Relaxed surfaces of BP (P63mc)

Miller indices refer to the conventional cell with roughly a = 3.2 Å, c = 10.5 Å. A slab's termination, or an adsorbate's site, needn't be the most stable one. Unless it was free, the lattice is the bulk crystal's, which may come from another functional.

A (11-20) slab (28 B and 28 P atoms), relaxed in r2SCAN+rVV10:
56
Lattice="5.534 0 0 0 10.5157 0 0 0 23.2252" pbc="T T F"
P 5.448 1.988 6.641
P 0.086 7.246 6.641
P 1.836 4.534 6.791
P 3.698 9.792 6.791
B 5.358 0.147 7.115
B 0.176 5.405 7.115
B 1.575 2.725 7.187
B 3.959 7.983 7.187
P 2.773 1.927 8.414
B 4.601 2.614 8.389
P 4.577 4.578 8.402
B 2.756 5.246 8.411
P 2.761 7.185 8.414
B 0.933 7.872 8.389
P 0.958 9.836 8.402
B 2.778 10.504 8.411
P 5.525 1.951 10
B 1.837 2.607 10.023
P 1.842 4.585 10.013
B 0.002 5.253 10.017
P 0.009 7.209 10
B 3.698 7.864 10.023
P 3.692 9.843 10.013
B 5.532 10.511 10.017
P 2.767 1.944 11.613
B 4.609 2.604 11.613
P 4.602 4.587 11.613
B 2.757 5.245 11.613
P 2.767 7.202 11.613
B 0.925 7.862 11.613
P 0.932 9.845 11.613
B 2.777 10.503 11.613
P 5.525 1.951 13.226
B 1.837 2.607 13.202
P 1.842 4.585 13.212
B 0.002 5.253 13.208
P 0.009 7.209 13.226
B 3.698 7.864 13.202
P 3.692 9.843 13.212
B 5.532 10.511 13.208
P 2.773 1.927 14.811
B 4.601 2.614 14.837
P 4.577 4.578 14.823
B 2.756 5.246 14.814
P 2.761 7.185 14.811
B 0.933 7.872 14.837
P 0.958 9.836 14.823
B 2.778 10.504 14.814
B 1.575 2.725 16.039
B 3.959 7.983 16.039
B 5.358 0.147 16.11
B 0.176 5.405 16.11
P 1.836 4.534 16.434
P 3.698 9.792 16.434
P 5.448 1.988 16.584
P 0.086 7.246 16.584

A (10-10) slab (16 B and 16 P atoms), relaxed in r2SCAN+rVV10:
32
Lattice="3.1951 0 0 0 10.5157 0 0 0 23.7857" pbc="T T F"
P 0 9.834 6.855
B 0 8.042 7.122
P 1.598 2.031 7.628
B 1.598 0.061 7.682
P 1.598 7.196 7.668
B 1.598 5.328 8.004
B 0 2.558 8.646
P 0 4.512 8.625
B 1.598 7.889 9.614
P 1.598 9.866 9.56
P 0 1.943 10.499
B 0 5.252 10.533
P 0 7.205 10.503
B 0 10.503 10.499
B 1.598 2.592 11.427
P 1.598 4.568 11.435
B 0 7.85 12.358
P 0 9.826 12.351
P 1.598 1.947 13.283
B 1.598 5.246 13.287
P 1.598 7.2 13.286
B 1.598 10.51 13.253
B 0 2.631 14.172
P 0 4.608 14.226
B 1.598 7.816 15.14
P 1.598 9.77 15.161
B 0 0.07 15.781
P 0 1.938 16.118
B 0 5.319 16.103
P 0 7.289 16.158
B 1.598 2.784 16.664
P 1.598 4.576 16.931

A (21-30) slab (40 B and 40 P atoms), relaxed in r2SCAN+rVV10:
80
Lattice="8.4534 0 0 0 10.5157 0 0 0 23.7497" pbc="T T F"
P 0.618 9.802 6.796
P 2.369 1.993 6.981
P 2.538 7.245 7.001
B 0.817 8.004 7.222
B 2.187 0.154 7.417
P 4.224 4.53 7.492
B 2.537 5.41 7.49
B 3.894 2.717 7.841
P 6.056 9.817 7.88
P 7.796 2.014 8.061
P 7.838 7.182 8.149
B 7.842 0.051 8.166
B 6.14 8.022 8.188
B 1.162 2.575 8.533
P 1.189 4.532 8.511
B 7.934 5.329 8.504
B 3.029 7.874 8.879
P 3.052 9.84 8.902
B 4.828 5.25 9.247
P 4.851 1.922 9.269
P 4.817 7.195 9.26
B 4.839 10.497 9.258
B 6.669 2.584 9.576
P 6.611 4.546 9.6
P 8.45 9.864 9.924
B 0.018 7.887 9.988
P 1.806 1.947 10.284
B 1.82 5.258 10.318
P 1.825 7.21 10.29
B 1.805 10.508 10.306
B 3.615 2.601 10.662
P 3.629 4.581 10.655
B 5.427 7.861 11.021
P 5.44 9.835 11.009
P 7.249 1.941 11.332
P 7.242 7.202 11.346
B 7.257 10.5 11.342
B 7.248 5.248 11.356
B 0.604 2.599 11.694
P 0.6 4.58 11.698
B 2.415 7.856 12.056
P 2.419 9.837 12.052
P 4.23 1.944 12.404
B 4.216 5.242 12.407
P 4.224 7.199 12.417
B 4.225 10.506 12.394
B 6.045 2.603 12.729
P 6.032 4.577 12.741
B 7.857 7.859 13.088
P 7.843 9.838 13.094
B 1.199 0 13.431
B 1.214 5.251 13.444
P 1.194 1.952 13.459
P 1.214 7.205 13.466
B 3.001 2.63 13.762
P 3.022 4.606 13.826
B 4.803 7.841 14.174
P 4.861 9.804 14.15
P 6.655 1.937 14.49
B 6.633 5.239 14.492
P 6.621 7.18 14.481
B 6.644 10.508 14.502
P 8.42 4.582 14.848
B 8.444 2.616 14.871
B 3.538 0.071 15.246
B 1.857 7.833 15.217
P 1.83 9.79 15.238
P 3.634 1.924 15.6
B 5.332 2.764 15.562
B 3.63 5.309 15.583
P 3.677 7.272 15.688
P 5.416 4.559 15.87
B 7.578 7.975 15.909
B 0.482 0.152 16.26
B 0.832 5.412 16.333
P 7.248 9.788 16.258
B 2.202 2.746 16.528
P 0.481 1.987 16.749
P 0.65 7.251 16.769
P 2.401 4.544 16.954

A (10-16) slab (56 B and 56 P atoms), relaxed in r2SCAN+rVV10 with the first 48 atoms held:
112
Lattice="6.3901 0 0 0 19.6522 0 0 0 23.2124" pbc="T T F"
B 1.598 15.601 9.781
B 4.793 15.601 9.781
B 1.598 0.48 10.041
B 4.793 0.48 10.041
B 0 10.306 10.041
B 3.195 10.306 10.041
P 0 19 9.976
P 3.195 19 9.976
P 0 3.865 10.214
P 3.195 3.865 10.214
P 1.598 13.691 10.214
P 4.793 13.691 10.214
B 1.598 4.996 10.275
B 4.793 4.996 10.275
P 0 8.395 10.47
P 3.195 8.395 10.47
B 0 13.263 11.262
B 3.195 13.263 11.262
B 1.598 7.969 11.521
B 4.793 7.969 11.521
P 1.598 16.662 11.457
P 4.793 16.662 11.457
B 0 17.795 11.521
B 3.195 17.795 11.521
P 1.598 1.528 11.694
P 4.793 1.528 11.694
P 0 11.354 11.694
P 3.195 11.354 11.694
B 0 2.658 11.755
B 3.195 2.658 11.755
P 1.598 6.057 11.951
P 4.793 6.057 11.951
B 1.598 10.926 12.742
B 4.793 10.926 12.742
P 0 14.325 12.938
P 3.195 14.325 12.938
B 0 5.631 13.002
B 3.195 5.631 13.002
B 1.598 15.457 13.002
B 4.793 15.457 13.002
B 1.598 0.32 13.236
B 4.793 0.32 13.236
P 1.598 9.016 13.175
P 4.793 9.016 13.175
P 0 18.842 13.175
P 3.195 18.842 13.175
P 0 3.719 13.431
P 3.195 3.719 13.431
P 0 3.972 6.874
P 3.195 3.96 6.888
P 0.006 8.483 7.065
P 3.19 8.483 7.065
P 1.597 18.245 7.099
P 4.793 18.257 7.094
B 2.334 0.293 7.272
B 4.054 0.3 7.271
B 1.599 4.881 7.403
B 4.791 4.88 7.403
P 6.362 13.049 7.419
P 3.226 13.051 7.428
B 3.929 14.776 7.496
B 5.663 14.777 7.503
B 1.598 9.414 7.621
B 4.793 9.383 7.622
B 3.203 17.954 8.247
B 6.383 18.005 8.237
P 1.648 1.664 8.472
P 4.739 1.666 8.473
B 6.389 2.74 8.478
B 4.795 12.599 8.523
B 1.596 12.735 8.494
B 3.193 2.84 8.585
P 1.599 6.243 8.721
P 4.791 6.242 8.72
P 3.196 16.051 8.718
P 6.389 16.081 8.709
B 0 7.353 8.766
B 3.195 7.355 8.768
P 4.793 10.705 9.006
P 1.598 10.776 8.98
B 3.195 8.639 14.222
B 0 8.566 14.26
P 1.598 12.033 14.421
P 4.792 12.032 14.42
B 1.623 3.286 14.524
B 4.771 3.359 14.491
B 0 13.132 14.493
B 3.196 13.133 14.493
P 4.793 16.529 14.647
P 0 6.638 14.707
P 3.194 6.779 14.659
P 1.598 16.587 14.721
B 3.224 17.676 14.742
B 6.362 17.675 14.74
P 4.794 1.485 14.928
P 1.599 1.347 14.986
B 1.659 5.978 15.414
B 4.73 5.985 15.418
B 1.598 10.574 15.614
B 4.793 10.573 15.613
B 3.26 0.691 15.706
B 6.329 0.701 15.711
B 4.792 15.069 15.848
B 1.598 15.082 15.859
P 0 9.602 16.027
P 3.195 9.603 16.037
P 2.03 4.341 16.211
P 4.368 4.349 16.22
P 0.002 14.109 16.277
P 3.193 14.109 16.278
P 3.631 18.687 16.464
P 5.959 18.692 16.46
